Relaxed surfaces of Rh7AsP3 (R3m)

Miller indices refer to the conventional cell with roughly a = 7.8 Å, c = 9.5 Å. A slab's termination, or an adsorbate's site, needn't be the most stable one. Unless it was free, the lattice is the bulk crystal's, which may come from another functional.

A (02-21) slab (4 As, 12 P and 28 Rh atoms), relaxed in r2SCAN with the first 22 atoms held:
44
Lattice="7.7085 0 0 -3.6852 6.7705 0 0 0 25.6396" pbc="T T F"
Rh 0.037 2.137 10.373
Rh 2.163 5.717 10.373
Rh 3.929 2.246 10.451
Rh -1.691 5.585 10.557
P 3.918 0.031 11.215
P 5.87 3.314 11.215
As 1.94 3.428 11.296
P -3.621 6.732 11.311
Rh 5.843 1.109 12.043
Rh 1.988 1.094 12.063
Rh 4.013 4.501 12.063
Rh -1.691 3.426 13.577
Rh 0.206 6.618 13.577
Rh -3.611 6.726 13.654
Rh 2.163 3.295 13.76
P 2.015 1.024 14.418
P 4.087 4.511 14.418
As 5.794 1.138 14.499
P 0.233 4.442 14.514
Rh -1.697 5.589 15.246
Rh 0.158 2.21 15.266
Rh 2.157 5.575 15.266
Rh 1.853 1.196 7.335
Rh 0.13 4.503 7.261
Rh 3.858 4.572 7.335
Rh 5.982 1.026 7.49
P 0.057 2.344 8.043
P 3.919 2.252 8.032
P 1.992 5.6 8.043
As -1.866 5.689 8.042
Rh 3.84 0.032 8.855
Rh 2.006 3.389 8.871
Rh 5.831 3.382 8.855
Rh 2.151 1.127 16.805
Rh 4.062 4.343 16.805
Rh 0.224 4.448 16.846
Rh 6.025 1 16.961
P 0.219 2.253 17.596
P 2.149 5.501 17.596
As -1.725 5.605 17.715
P 4.073 2.16 17.828
Rh -1.705 3.258 18.405
Rh 2.134 3.312 18.398
Rh 0.347 6.71 18.405

A (10-11) slab (2 As, 6 P and 14 Rh atoms), relaxed in r2SCAN with the first 11 atoms held:
22
Lattice="5.5101 0 0 0.1182 5.5089 0 0 0 24.0364" pbc="T T F"
Rh 5.417 0.095 9.772
Rh 2.688 0.085 9.907
Rh 2.748 2.822 9.906
Rh 5.485 2.823 9.907
P 4.106 1.435 11.219
As 1.357 4.244 11.359
Rh 2.883 0.031 12.684
Rh 5.536 2.627 12.684
Rh 2.807 2.762 12.678
P 1.494 1.373 14.055
P 4.224 4.045 14.055
Rh 3.059 0.428 7.334
Rh 5.135 2.46 7.334
Rh 2.432 3.145 7.292
P 1.369 1.481 8.484
P 4.118 4.172 8.484
Rh 0.149 5.477 15.267
Rh 0.095 2.71 15.435
Rh 2.859 2.709 15.446
Rh 2.917 5.472 15.435
P 4.227 1.31 16.586
As 1.475 4.123 16.828

A (0001) slab (4 As, 12 P and 28 Rh atoms), relaxed in r2SCAN with the first 22 atoms held:
44
Lattice="7.8757 0 0 -3.9378 6.8205 0 0 0 25.2221" pbc="T T F"
Rh 3.938 0.014 10.282
Rh 1.981 3.403 10.282
Rh 5.895 3.403 10.282
P 2.028 1.171 11.035
P 5.848 1.171 11.035
P 3.938 4.479 11.035
As 0 4.547 11.178
Rh 0 2.143 11.779
Rh 3.938 2.274 11.828
Rh -2.082 5.749 11.779
Rh 2.082 5.749 11.779
Rh 1.957 1.13 13.395
Rh 5.919 1.13 13.395
Rh 3.938 4.561 13.395
P 0 2.205 14.147
P -2.028 5.718 14.147
P 2.028 5.718 14.147
As 3.938 2.274 14.291
Rh 0 0 14.94
Rh -1.856 3.475 14.891
Rh 1.856 3.475 14.891
Rh 0 6.69 14.891
Rh 0 2.374 7.205
Rh -1.882 5.634 7.205
Rh 1.882 5.634 7.205
As 0 0 7.624
P -1.9 3.45 7.976
P 1.9 3.45 7.976
P 0 6.741 7.976
Rh 2.031 1.172 8.647
Rh 5.845 1.172 8.647
Rh 3.938 4.476 8.647
Rh 0 4.547 8.769
Rh 0 2.251 16.511
Rh -1.989 5.695 16.511
Rh 1.989 5.695 16.511
P -1.901 3.449 17.221
P 1.901 3.449 17.221
P 0 6.742 17.221
As 0 0 17.507
Rh 2.237 1.292 17.854
Rh 5.639 1.292 17.854
Rh 3.938 4.237 17.854
Rh 0 4.547 18.012

A (11-23) slab (5 As, 15 P and 35 Rh atoms), relaxed in r2SCAN with the first 20 atoms held:
55
Lattice="5.5101 0 0 0.1182 12.4258 0 0 0 26.4754" pbc="T T F"
Rh 2.57 0.076 11.434
Rh 2.63 6.296 11.418
Rh 5.367 6.297 11.419
Rh 5.417 12.378 11.38
P 3.987 4.471 11.98
P 1.376 10.646 12.053
Rh 5.417 8.849 12.531
Rh 2.688 8.781 12.647
Rh 2.765 2.563 12.671
P 3.987 0.615 13.238
As 1.238 6.927 13.35
Rh 5.417 4.891 13.822
Rh 2.688 5.014 13.876
Rh 2.748 11.235 13.86
Rh 5.485 11.235 13.861
P 4.106 9.409 14.422
P 1.376 3.158 14.495
Rh 5.417 1.361 14.973
Rh 2.688 1.294 15.089
Rh 2.883 7.501 15.113
P 1.047 0.445 7.372
Rh 2.663 11.274 7.81
Rh 2.684 5.072 7.953
Rh 5.395 11.168 8.103
As 1.38 9.31 8.261
P 3.794 3.205 8.465
Rh 2.449 1.391 8.914
Rh 5.178 1.387 8.906
Rh 2.715 7.524 8.992
Rh 5.419 7.615 9.068
P 1.246 5.767 9.569
P 3.93 11.995 9.591
Rh 5.296 3.933 10.071
Rh 2.769 10.025 10.22
Rh 2.539 3.829 10.272
P 4.008 8.128 10.81
As 1.077 1.993 10.888
P 4.115 5.542 15.698
As 1.341 11.85 15.755
Rh 5.537 9.832 16.235
Rh 2.757 3.761 16.286
Rh 2.823 9.936 16.276
Rh 5.486 3.691 16.374
P 1.522 8.14 16.934
P 3.996 1.82 16.983
Rh 5.552 6.356 17.398
Rh 2.893 12.314 17.534
Rh 5.461 0.13 17.633
Rh 2.804 6.278 17.587
Rh 1.748 2.16 18.129
P 4.295 10.604 18.098
As 1.368 4.458 18.215
Rh 0.154 8.83 18.698
Rh 2.873 8.859 18.71
P 4.247 7.151 19.121

A (01-12) slab (3 As, 9 P and 21 Rh atoms), relaxed in r2SCAN with the first 11 atoms held:
33
Lattice="5.5101 0 0 0 7.8757 0 0 0 24.1089" pbc="T T F"
P 3.987 1.91 11.022
P 3.987 5.966 11.022
Rh 2.63 0 11.054
Rh 5.367 0 11.055
Rh 2.765 3.938 11.088
Rh 5.417 2.082 12.903
Rh 5.417 5.794 12.903
Rh 2.688 1.981 12.993
P 1.376 3.938 13.006
Rh 2.688 5.895 12.993
As 1.238 0 13.086
P 3.779 2.119 7.238
Rh 2.365 3.938 7.197
Rh 5.148 3.938 7.248
P 3.779 5.757 7.238
Rh 2.91 0 7.398
Rh 5.264 1.813 9.032
Rh 5.264 6.063 9.032
P 1.288 0 9.111
Rh 2.519 1.993 9.176
As 1.025 3.938 9.234
Rh 2.519 5.883 9.176
Rh 2.941 0 14.904
P 4.097 2.037 14.87
Rh 2.718 3.938 14.918
Rh 5.472 3.938 14.93
P 4.097 5.839 14.87
Rh 0.027 1.691 16.573
Rh 0.027 6.185 16.573
P 1.54 0 16.747
Rh 2.781 1.925 16.791
Rh 2.781 5.95 16.791
As 1.311 3.938 16.954

A (13-41) slab (6 As, 18 P and 42 Rh atoms), relaxed in r2SCAN with the first 26 atoms held:
66
Lattice="7.7085 0 0 -3.5162 11.6978 0 0 0 25.5208" pbc="T T F"
Rh 2.035 3.244 10.912
Rh 5.889 3.252 10.935
Rh 0.264 9.098 10.923
Rh 4.156 9.224 10.878
As 2.253 7.73 11.412
P -1.677 7.861 11.365
Rh 1.86 0.595 11.752
Rh 0.18 6.488 11.856
Rh 5.714 0.671 11.964
P 0.274 11.019 12.264
P 4.128 11.059 12.375
Rh 3.987 4.038 12.732
Rh 0.095 3.912 12.777
Rh -1.65 9.756 12.766
Rh 2.204 9.764 12.789
P 5.862 2.675 13.219
As 2.084 2.544 13.266
Rh -1.825 7.107 13.606
Rh 0.011 1.302 13.71
Rh 2.029 7.183 13.818
P 0.105 5.833 14.118
P 3.959 5.873 14.229
Rh 2.035 4.578 14.643
Rh 5.889 4.57 14.62
Rh 4.118 10.423 14.631
Rh 0.301 10.549 14.586
Rh 4.071 7.934 7.242
Rh 0.341 7.775 7.353
As -1.702 6.526 7.641
P 2.262 6.645 7.747
Rh 4.021 5.255 8.182
Rh 2.316 10.972 8.175
Rh -1.752 11.097 8.352
P 0.272 9.768 8.608
P 4.146 9.757 8.621
Rh 3.912 2.625 9.044
Rh -1.648 8.474 9.094
Rh 2.209 8.48 9.124
Rh 0.156 2.487 9.151
As 5.877 1.244 9.513
P 2.043 1.334 9.527
Rh 2.013 5.786 9.919
Rh 0.35 11.676 9.989
Rh 5.929 5.861 10.058
P 3.967 4.511 10.37
P 0.108 4.503 10.486
As -1.578 9.058 15.096
P 2.157 9.195 15.071
Rh 5.735 1.918 15.492
Rh 4.028 7.822 15.559
Rh 1.836 1.992 15.684
P -0.052 0.607 15.952
P 3.789 0.678 16.162
Rh 0.13 5.24 16.448
Rh 3.971 5.233 16.454
Rh -1.619 11.091 16.475
Rh 2.178 11.07 16.468
P 2.068 3.992 16.906
As 5.897 3.852 16.998
Rh 1.869 8.356 17.16
Rh -1.61 8.418 17.347
Rh 3.848 2.625 17.366
P 3.979 7.183 17.774
P 0.119 7.05 17.876
Rh 2.079 5.875 18.248
Rh 5.872 5.901 18.277

A (13-41) slab (6 As, 18 P and 42 Rh atoms), relaxed in r2SCAN with the first 25 atoms held:
66
Lattice="7.7085 0 0 -3.5162 11.6978 0 0 0 25.5682" pbc="T T F"
Rh 1.86 0.595 10.878
Rh 0.18 6.488 10.982
Rh 5.714 0.671 11.09
P 0.274 11.019 11.39
P 4.128 11.059 11.502
Rh 0.095 3.912 11.903
Rh 3.987 4.038 11.858
Rh -1.65 9.756 11.892
Rh 2.204 9.764 11.915
P 5.862 2.675 12.345
As 2.084 2.544 12.392
Rh -1.825 7.107 12.732
Rh 0.011 1.302 12.836
Rh 2.029 7.183 12.944
P 0.105 5.833 13.244
P 3.959 5.873 13.356
Rh 5.889 4.57 13.746
Rh 0.301 10.549 13.712
Rh 2.035 4.578 13.769
Rh 4.118 10.423 13.757
As -1.602 9.055 14.246
P 2.177 9.187 14.199
Rh 5.714 1.921 14.586
Rh 4.034 7.813 14.69
Rh 1.86 1.997 14.798
Rh 2.383 11.016 7.393
Rh -1.826 11.132 7.595
P 4.137 9.691 7.809
P 0.287 9.829 7.805
Rh 3.903 2.643 8.22
Rh -1.642 8.477 8.236
Rh 2.205 8.456 8.229
Rh 0.169 2.565 8.263
As 5.903 1.293 8.661
P 2.032 1.384 8.679
Rh 3.87 0.012 9.14
Rh 2.145 5.802 9.134
Rh 5.808 5.891 9.308
P 3.965 4.52 9.554
P 0.112 4.555 9.586
Rh 0.268 9.116 10.05
Rh 4.156 9.177 10.05
Rh 2.03 3.262 10.069
Rh 5.892 3.268 10.061
As 2.244 7.725 10.538
P -1.658 7.854 10.478
P -0.06 0.626 15.149
P 3.797 0.704 15.221
Rh 3.968 5.236 15.595
Rh 0.134 5.352 15.581
Rh -1.619 11.087 15.572
Rh 2.186 11.069 15.598
P 2.05 4.026 16.036
As 5.917 3.887 16.117
Rh 2.042 8.419 16.442
Rh 3.854 2.636 16.497
Rh -1.801 8.465 16.597
P 3.971 7.141 16.92
P 0.123 7.13 17.165
Rh 3.749 0.088 17.444
Rh 2.065 5.894 17.407
Rh 5.886 5.933 17.43
Rh 4.193 11.544 17.391
P -1.587 10.436 17.801
As 2.161 10.393 17.955
Rh 0.174 9.098 18.297

A (31-42) slab (6 As, 18 P and 42 Rh atoms), relaxed in r2SCAN with the first 28 atoms held:
66
Lattice="5.5101 0 0 -0.4729 17.3056 0 0 0 26.5302" pbc="T T F"
Rh -0.262 11.256 11.402
P 3.898 6.97 11.55
Rh 2.467 11.29 11.533
Rh -0.026 2.501 11.603
Rh 2.703 2.626 11.554
As 3.799 15.694 11.586
P 1.05 12.987 12.347
Rh 2.627 0.039 12.43
Rh -0.211 8.663 12.415
Rh 2.526 8.662 12.414
P 1.286 4.281 12.453
Rh -0.144 6.034 13.156
P 4.016 1.748 13.303
Rh 2.585 6.068 13.286
As 3.917 10.472 13.339
Rh 2.349 14.71 13.308
Rh -0.38 14.584 13.356
P 1.168 7.765 14.101
Rh -0.093 3.441 14.168
Rh 2.644 3.44 14.168
Rh 2.273 12.122 14.183
P 0.932 16.364 14.206
Rh 5.485 0.811 14.909
Rh 2.703 0.846 15.039
As 4.035 5.25 15.093
Rh 5.248 9.362 15.11
Rh 2.467 9.487 15.061
P 3.661 13.831 15.056
Rh 2.439 15.68 7.383
Rh 2.782 13.169 8.13
P 4.035 0.147 8.181
Rh 0.079 12.644 8.416
Rh 2.608 1.767 8.931
P 1.062 14.652 8.884
Rh 5.421 1.754 8.99
Rh 2.157 10.64 9
Rh -0.408 16.404 9.591
As 4.03 3.561 9.773
P 3.817 12.086 9.78
Rh 2.742 8.007 9.851
Rh 2.292 16.495 9.859
Rh -0.017 7.594 10.024
P 1.33 0.87 10.605
P 1.128 9.468 10.647
Rh 2.604 5.288 10.699
Rh -0.338 13.879 10.699
Rh 2.404 13.866 10.663
P 1.272 2.63 15.849
Rh 2.402 6.87 15.893
Rh 5.061 15.514 15.945
P 1.047 11.126 15.981
Rh 2.29 15.515 15.953
Rh 5.115 12.847 16.675
As 4.152 0.006 16.766
Rh 2.65 4.243 16.813
Rh -0.097 4.322 16.792
P 3.772 8.582 16.765
Rh 2.354 12.895 16.828
P 0.927 14.544 17.48
P 1.299 5.818 17.671
Rh 2.406 10.244 17.722
Rh 5.182 10.239 17.712
Rh -0.187 7.494 18.054
Rh 2.556 7.548 18.466
As 3.792 12.016 18.567
P 1.038 9.066 19.121

A (21-31) slab (5 As, 15 P and 35 Rh atoms), relaxed in r2SCAN with the first 22 atoms held:
55
Lattice="5.5101 0 0 -0.3546 12.2097 0 0 0 27.309" pbc="T T F"
As 3.917 10.497 11.542
P 1.286 4.243 11.554
Rh -0.144 6.078 11.997
Rh 2.627 0.042 12.14
Rh 2.585 6.131 12.122
P 1.168 7.927 12.684
P 4.016 1.858 12.759
Rh -0.093 3.657 13.372
Rh 2.644 3.656 13.372
Rh 2.467 9.77 13.387
Rh -0.262 9.652 13.454
As 4.035 5.58 14.027
P 1.05 11.536 14.038
Rh -0.026 1.162 14.482
Rh 2.703 1.214 14.607
Rh 2.391 7.335 14.625
P 1.286 3.011 15.169
P 3.78 9.151 15.244
Rh 5.366 4.736 15.938
Rh 2.585 4.853 15.872
Rh 2.408 10.95 15.856
Rh 5.18 10.951 15.857
Rh 2.521 9.87 7.388
P 3.626 11.743 7.931
Rh 2.537 1.239 8.427
Rh 5.362 1.245 8.487
Rh 2.839 7.463 8.496
Rh 0.114 7.099 8.756
As 3.948 3.14 8.988
P 1.165 9.087 9.021
Rh 5.186 10.923 9.473
Rh 2.537 4.971 9.679
Rh 2.37 11.045 9.73
P 1.267 0.616 10.232
P 3.951 6.7 10.274
Rh 5.401 2.424 10.939
Rh 2.631 2.457 10.906
Rh -0.208 8.577 10.924
Rh 2.53 8.558 10.895
As 4.17 0.686 16.476
P 1.166 6.655 16.56
Rh 5.252 8.48 17.027
Rh 2.521 2.392 17.069
Rh 2.451 8.555 17.153
P 3.889 4.216 17.684
P 1.035 10.42 17.653
Rh 0.028 0.021 18.311
Rh 2.43 12.148 18.349
Rh 2.524 6.008 18.387
Rh 5.297 5.999 18.377
As 3.905 7.894 18.948
P 1.428 1.615 18.987
Rh -0.066 3.327 19.111
Rh 2.679 3.443 19.516
P 1.158 5.039 19.932

A (21-34) slab (6 As, 18 P and 42 Rh atoms), relaxed in r2SCAN with the first 28 atoms held:
66
Lattice="5.5101 0 0 0.2364 17.5348 0 0 0 24.7474" pbc="T T F"
Rh 5.536 6.225 10.531
P 4.106 1.812 10.596
P 4.224 10.474 10.648
Rh 5.654 14.789 10.631
Rh 2.807 6.174 10.656
Rh 2.925 14.919 10.667
Rh 2.883 0.019 11.545
Rh 2.866 8.772 11.515
Rh 5.603 8.772 11.516
P 1.612 13.167 11.539
As 1.357 4.435 11.611
P 4.224 7.043 12.326
Rh 5.654 11.455 12.262
Rh 5.536 2.485 12.361
Rh 2.807 2.614 12.397
Rh 2.925 11.404 12.387
P 4.342 15.704 12.378
Rh 0.211 14.002 13.246
Rh 2.984 14.002 13.245
P 1.494 0.863 13.269
Rh 3.001 5.249 13.276
As 1.475 9.665 13.341
Rh 0.262 16.685 13.992
P 4.224 3.399 14.108
Rh 0.144 7.715 14.091
Rh 2.925 7.844 14.128
P 4.342 12.273 14.056
Rh 3.043 16.634 14.117
Rh 3.094 4.18 7.29
P 4.236 17.447 7.398
Rh 0.456 4.957 7.686
P 1.35 2.882 8.085
Rh 2.527 6.847 8.116
Rh 2.824 15.839 8.088
Rh 5.608 15.836 8.119
As 1.594 11.318 8.172
Rh 2.666 1.035 8.845
Rh 5.435 1.044 8.791
P 4.098 5.355 8.887
Rh 2.932 9.579 8.925
P 4.201 14.199 8.893
Rh 5.63 9.692 8.993
Rh 5.455 3.542 9.843
Rh 2.743 3.561 9.824
P 1.467 7.955 9.774
Rh 3.059 12.33 9.76
As 1.482 16.787 9.861
Rh 0.084 1.696 15.024
Rh 2.88 1.685 15.032
P 1.628 6.115 15.034
Rh 3.17 10.476 14.956
As 1.53 14.824 15.213
Rh 0.155 4.42 15.697
Rh 0.263 12.645 15.74
P 4.473 17.464 15.709
P 4.359 8.645 15.8
Rh 3.037 13.045 15.846
Rh 2.934 4.356 15.877
Rh 4.692 15.185 15.879
As 1.478 2.635 16.731
Rh 0.252 7.033 16.711
Rh 2.954 7.017 16.722
P 1.843 11.278 16.659
Rh 0.213 9.821 17.097
P 4.362 5.398 17.328
Rh 3.046 9.587 17.453

A (12-35) slab (7 As, 21 P and 49 Rh atoms), relaxed in r2SCAN with the first 29 atoms held:
77
Lattice="5.5101 0 0 0.1182 20.0625 0 0 0 24.6005" pbc="T T F"
Rh 5.417 17.119 10.495
Rh 2.63 6.991 10.592
Rh 5.367 6.992 10.593
Rh 2.688 17.037 10.603
P 3.987 5.111 10.928
As 1.238 15.111 11.075
Rh 5.417 13.033 11.295
Rh 2.765 3.133 11.381
Rh 2.688 13.149 11.363
P 3.987 1.131 11.707
P 1.376 11.231 11.752
Rh 5.417 9.389 12.007
Rh 2.688 9.308 12.115
Rh 2.748 19.325 12.104
Rh 5.485 19.325 12.105
P 4.106 17.444 12.44
As 1.238 7.382 12.587
Rh 5.417 5.303 12.807
Rh 2.688 5.419 12.876
Rh 2.883 15.467 12.894
P 4.106 13.464 13.219
P 1.376 3.502 13.265
Rh 5.417 1.66 13.52
Rh 2.688 1.579 13.627
Rh 2.748 11.596 13.617
Rh 5.485 11.596 13.618
P 4.106 9.715 13.953
As 1.357 19.715 14.099
Rh 5.536 17.637 14.319
P 3.884 4.064 7.344
P 1.189 14.011 7.384
Rh 2.471 2.334 7.592
Rh 5.264 2.33 7.623
Rh 2.702 12.379 7.598
As 1.431 10.364 7.744
Rh 5.445 12.216 7.946
P 3.869 0.549 7.963
Rh 2.707 8.473 8.335
Rh 5.428 8.68 8.486
Rh 2.979 18.633 8.452
P 3.974 16.618 8.741
P 1.215 6.737 8.752
Rh 2.545 4.776 9.024
Rh 5.313 4.793 8.996
Rh 2.602 14.767 9.012
Rh 5.33 14.755 9.019
P 3.934 12.88 9.473
As 1.123 2.799 9.558
Rh 5.309 0.682 9.797
Rh 2.759 10.833 9.831
Rh 2.563 0.833 9.879
P 3.984 8.885 10.229
P 1.403 18.957 10.209
Rh 2.963 7.723 14.383
Rh 2.801 17.76 14.371
P 4.118 5.718 14.716
Rh 5.533 14.149 14.832
P 1.531 15.875 14.787
Rh 2.745 3.864 15.11
Rh 5.485 3.88 15.1
Rh 2.739 13.834 15.141
P 4.138 1.93 15.469
Rh 0.062 9.597 15.656
As 1.338 11.858 15.726
Rh 2.828 9.975 15.891
Rh 3.109 20.041 15.902
P 1.622 8.035 16.237
P 4.19 18.022 16.209
Rh 0.075 6.376 16.325
Rh 4.537 12.119 16.33
Rh 2.852 6.181 16.614
Rh 0.109 16.229 16.625
Rh 2.842 16.197 16.63
P 4.273 14.393 16.787
Rh 0.167 2.109 17.084
As 1.324 4.29 17.108
Rh 2.91 2.384 17.289
